Relaxed structures: Pnma Sr3GeO(010) on C2/c BiVO4(010)

1 cell of Sr3GeO(010) on 2 of BiVO4(010), with [001] along [100]; the film is strained by +1.6% and +1.5% in the plane and −0.6% along its normal. The learned potential PET-MAD placed the film on the substrate, for up to three pairs of terminations. DFT then relaxed up to 6 Å on each side of the interface, with the rest of the substrate held and the rest of the film rigid, and the same atoms of each slab alone.

The interface (16 Bi, 10 Ge, 74 O, 30 Sr and 16 V atoms), relaxed in r2SCAN+rVV10:
146
Lattice="-5.1087 5.1177 0 -5.112 -5.1177 0 0 0 64" pbc="T T F"
O -4.595 -1.139 7.672
O -8.204 1.145 7.667
O -3.094 1.145 7.667
O -4.593 3.979 7.672
Bi -6.381 -2.555 8.643
V -8.945 0.001 8.609
V -3.835 0.001 8.609
Bi -6.38 2.562 8.643
O -5.147 -4.286 9.515
O -7.616 -0.827 9.495
O -2.506 -0.827 9.495
O -5.145 0.831 9.515
O -5.132 -1.796 10.447
O -5.131 3.321 10.447
O -7.636 1.801 10.454
O -2.525 1.801 10.454
V -3.833 -2.56 11.35
V -3.831 2.557 11.35
Bi -6.386 -0.001 11.352
Bi -1.275 -0.001 11.352
O -4.519 -3.791 12.296
O -8.263 -1.323 12.29
O -3.153 -1.323 12.29
O -4.517 1.327 12.296
O -5.676 -1.288 13.398
O -7.1 1.288 13.398
O -1.99 1.288 13.398
O -5.674 3.829 13.398
V -6.389 -2.559 14.319
Bi -8.943 0 14.315
Bi -3.833 0 14.315
V -6.387 2.559 14.319
O -5.112 -3.282 15.236
O -7.666 -1.835 15.236
O -2.555 -1.835 15.236
O -5.11 1.835 15.236
O -5.111 -0.724 16.274
O -7.665 0.723 16.274
O -2.555 0.723 16.274
O -5.109 4.394 16.274
Bi -3.834 -2.559 17.195
V -6.388 0 17.19
V -1.278 0 17.19
Bi -3.832 2.559 17.195
O -5.676 -3.847 18.112
O -7.101 -1.271 18.112
O -1.991 -1.271 18.112
O -5.675 1.271 18.112
O -4.546 -1.271 19.18
O -8.23 1.271 19.18
O -3.12 1.271 19.18
O -4.544 3.847 19.18
Bi -6.389 -2.559 20.097
V -8.943 0 20.102
V -3.833 0 20.102
Bi -6.387 2.559 20.097
O -5.112 -4.394 21.018
O -7.666 -0.724 21.018
O -2.556 -0.723 21.018
O -5.11 0.723 21.018
O -5.111 -1.835 22.056
O -7.665 1.835 22.056
O -2.555 1.835 22.056
O -5.109 3.282 22.056
V -3.834 -2.559 22.972
Bi -6.388 0 22.977
Bi -1.278 0 22.977
V -3.832 2.559 22.972
O -4.547 -3.829 23.894
O -8.231 -1.288 23.894
O -3.12 -1.288 23.894
O -4.545 1.288 23.894
O -5.697 -1.258 24.963
O -2.027 1.191 24.969
O -7.091 1.274 25.016
O -5.629 3.788 24.977
Bi -3.797 -0.058 25.69
V -6.485 -2.54 25.825
Bi -8.966 0.125 25.887
V -6.378 2.569 25.919
O -7.825 -1.873 26.724
O -2.56 -1.813 26.716
O -5.288 -3.184 26.822
O -5.117 1.724 26.908
O -5.246 4.321 27.787
O -7.904 0.837 28.001
O -2.834 0.516 28.216
Bi -3.957 2.496 28.509
V -1.237 0.055 28.814
O -6.042 -1.122 28.862
Bi -4.155 -2.114 29.117
V -6.87 0.328 29.244
O -5.567 -3.689 29.488
O -5.68 1.528 29.681
O -1.366 -0.875 30.213
O -7.823 0.199 30.646
O -3.991 -2.188 31.266
Sr -4.968 -4.405 31.685
Sr -6.761 2.283 31.737
Sr -4.279 -1.145 33.495
Sr -3.456 3.11 34.084
Ge -1.53 0.647 34.272
Ge -6.583 0.692 34.413
Sr -9.217 0.869 36.206
Sr -6.52 3.24 36.237
O -3.898 3.349 36.507
O -3.929 -1.764 36.637
Sr -6.444 -1.587 36.834
Sr -3.799 0.759 36.799
Sr -3.67 -2.126 39.048
Ge -6.352 0.875 39.047
Ge -1.265 0.896 39.047
Sr -4.252 3.604 39.046
Sr -3.655 0.784 41.246
Sr -6.478 -1.508 41.256
O -3.93 -1.779 41.548
O -3.928 3.34 41.549
Sr -6.489 3.066 41.844
Sr -9.321 0.773 41.852
Sr -4.183 -1.431 44.051
Ge -6.616 0.684 44.051
Ge -1.485 0.658 44.05
Sr -3.597 3.071 44.052
Sr -9.319 0.772 46.25
Sr -6.488 3.064 46.263
O -3.929 -1.78 46.552
O -3.929 3.339 46.552
Sr -6.477 -1.508 46.847
Sr -3.651 0.785 46.856
Sr -3.67 -2.126 49.056
Ge -6.352 0.875 49.055
Ge -1.265 0.896 49.055
Sr -4.252 3.604 49.054
Sr -6.467 -1.458 51.23
Sr -3.616 0.755 51.217
O -3.981 -1.739 51.529
O -3.892 3.278 51.589
Sr -9.364 0.819 51.924
Sr -6.519 3.036 51.932
Ge -1.501 0.518 53.99
Ge -6.882 0.685 54.039
Sr -3.36 2.991 54.04
Sr -4.395 -1.099 54.302
Sr -4.343 -4.176 56.11
Sr -6.659 3.085 56.065
O -3.728 -2.092 56.286

The strained slab of Pnma Sr3GeO(010) alone (10 Ge, 10 O and 30 Sr atoms), relaxed in r2SCAN+rVV10:
50
Lattice="-5.1087 5.1177 0 -5.112 -5.1177 0 0 0 38.4" pbc="T T F"
O -3.691 -2.085 6.952
Sr -4.327 -4.162 7.15
Sr -6.622 3.059 7.208
Sr -4.353 -1.125 8.969
Ge -1.435 0.508 9.284
Ge -6.835 0.717 9.268
Sr -3.357 2.986 9.262
Sr -9.308 0.836 11.367
Sr -6.485 3.069 11.356
O -3.938 -1.738 11.742
O -3.848 3.287 11.67
Sr -6.432 -1.464 12.047
Sr -3.602 0.757 12.053
Sr -3.638 -2.122 14.202
Ge -6.321 0.879 14.201
Ge -1.234 0.9 14.202
Sr -4.221 3.608 14.201
Sr -6.447 -1.504 16.411
Sr -3.624 0.788 16.4
O -3.899 -1.775 16.703
O -3.897 3.344 16.703
Sr -9.29 0.777 17.006
Sr -6.457 3.07 16.998
Sr -4.151 -1.428 19.206
Ge -6.584 0.688 19.205
Ge -1.454 0.662 19.205
Sr -3.566 3.074 19.206
Sr -9.288 0.776 21.404
Sr -6.456 3.068 21.417
O -3.897 -1.776 21.707
O -3.898 3.342 21.706
Sr -6.445 -1.505 22.001
Sr -3.619 0.789 22.011
Sr -3.638 -2.122 24.21
Ge -6.321 0.879 24.209
Ge -1.234 0.9 24.21
Sr -4.221 3.608 24.209
Sr -6.435 -1.454 26.384
Sr -3.585 0.759 26.371
O -3.95 -1.735 26.683
O -3.861 3.281 26.744
Sr -9.332 0.822 27.079
Sr -6.487 3.04 27.087
Ge -1.47 0.522 29.145
Ge -6.85 0.689 29.194
Sr -3.329 2.995 29.195
Sr -4.363 -1.095 29.457
Sr -6.627 3.088 31.22
Sr -4.311 -4.172 31.265
O -3.697 -2.088 31.441

The interface (16 Bi, 10 Ge, 74 O, 30 Sr and 16 V atoms), relaxed in r2SCAN+rVV10:
146
Lattice="-5.1087 5.1177 0 -5.112 -5.1177 0 0 0 64" pbc="T T F"
O -4.989 -1.79 7.704
O -7.814 1.825 7.675
O -2.704 1.825 7.675
O -4.987 3.327 7.704
V -3.837 -2.558 8.63
V -3.836 2.559 8.63
Bi -6.379 -0.02 8.661
Bi -1.269 -0.02 8.661
O -4.661 -3.889 9.516
O -8.112 -1.245 9.527
O -3.001 -1.245 9.527
O -4.659 1.229 9.516
O -5.63 -1.258 10.473
O -7.146 1.259 10.473
O -2.035 1.259 10.473
O -5.629 3.86 10.473
V -6.392 -2.56 11.372
Bi -8.941 0.001 11.376
Bi -3.83 0.001 11.376
V -6.391 2.558 11.372
O -5.154 -3.247 12.312
O -7.625 -1.872 12.317
O -2.515 -1.872 12.317
O -5.153 1.871 12.312
O -5.111 -0.724 13.404
O -7.665 0.723 13.404
O -2.555 0.723 13.404
O -5.109 4.394 13.404
Bi -3.834 -2.559 14.325
V -6.388 0 14.32
V -1.278 0 14.32
Bi -3.832 2.559 14.325
O -5.676 -3.847 15.242
O -7.101 -1.271 15.242
O -1.991 -1.271 15.242
O -5.675 1.271 15.242
O -4.546 -1.271 16.31
O -8.23 1.271 16.31
O -3.12 1.271 16.31
O -4.544 3.847 16.31
Bi -6.389 -2.559 17.227
V -8.943 0 17.232
V -3.833 0 17.232
Bi -6.387 2.559 17.227
O -5.112 -4.394 18.148
O -7.666 -0.724 18.148
O -2.556 -0.723 18.148
O -5.11 0.723 18.148
O -5.111 -1.835 19.186
O -7.665 1.835 19.186
O -2.555 1.835 19.186
O -5.109 3.282 19.186
V -3.834 -2.559 20.102
Bi -6.388 0 20.107
Bi -1.278 0 20.107
V -3.832 2.559 20.102
O -4.547 -3.829 21.024
O -8.231 -1.288 21.024
O -3.12 -1.288 21.024
O -4.545 1.288 21.024
O -5.676 -1.288 22.092
O -7.1 1.288 22.092
O -1.99 1.288 22.092
O -5.674 3.829 22.092
V -6.389 -2.559 23.014
Bi -8.943 0 23.009
Bi -3.833 0 23.009
V -6.387 2.559 23.014
O -5.112 -3.282 23.93
O -7.666 -1.835 23.93
O -2.555 -1.835 23.93
O -5.11 1.835 23.93
O -7.628 0.752 24.895
O -5.013 -0.791 24.977
O -2.59 0.752 25.005
O -5.071 4.408 25.09
Bi -3.785 -2.523 25.732
Bi -3.881 2.568 25.68
V -6.365 -0.006 25.812
V -1.341 -0.014 25.951
O -7.163 -1.229 26.755
O -2.081 -1.248 26.833
O -5.689 1.182 26.776
O -5.866 -3.862 27.021
O -4.545 -1.69 28.049
Bi -6.501 -2.494 28.531
O -4.389 4.082 28.835
O -3.47 0.97 28.851
V -3.673 -0.704 29.226
Bi -5.775 2.418 29.239
O -7.816 1.015 29.671
O -2.162 -1.185 29.893
V -9.292 0.241 29.986
O -5.578 -3.812 30.124
O -4.67 -0.694 30.594
O -5.176 2.11 31.233
Sr -2.797 1.136 31.402
O -9.003 -0.469 31.491
Sr -6.649 0.266 31.77
Sr -5.109 3.552 33.313
Sr -4.465 -2.122 33.983
Ge -2.14 0.641 34.347
Ge -7.394 0.862 34.618
Sr -7.36 -1.869 36.229
Sr -4.758 0.764 36.269
O -4.771 -1.816 36.481
Sr -4.737 -4.44 36.741
Sr -2.16 -1.765 36.743
O -4.729 3.262 36.659
Sr -5.102 -1.596 39.038
Ge -7.224 0.814 39.038
Ge -2.09 0.793 39.038
Sr -4.516 2.91 39.039
Sr -4.505 -4.416 41.237
Sr -2.216 -1.59 41.247
O -4.777 -1.86 41.54
O -4.776 3.256 41.539
Sr -7.338 -2.134 41.835
Sr -5.059 0.691 41.843
Sr -4.447 -2.129 44.043
Ge -7.444 0.576 44.041
Ge -2.353 0.602 44.042
Sr -5.029 3.604 44.042
Sr -5.057 0.69 46.241
Sr -7.338 -2.136 46.254
O -4.779 -1.861 46.543
O -4.775 3.256 46.544
Sr -4.5 -4.415 46.848
Sr -2.214 -1.59 46.838
Sr -5.102 -1.596 49.046
Ge -7.224 0.814 49.047
Ge -2.09 0.793 49.046
Sr -4.516 2.91 49.047
Sr -4.466 -4.444 51.208
Sr -2.204 -1.54 51.221
O -4.828 3.296 51.52
O -4.742 -1.922 51.58
Sr -7.368 -2.163 51.923
Sr -5.101 0.736 51.916
Sr -4.21 -2.209 54.031
Ge -7.46 0.436 53.982
Ge -2.619 0.603 54.03
Sr -5.241 3.936 54.293
Sr -7.508 -2.115 56.056
Sr -5.189 0.859 56.102
O -4.575 2.944 56.278
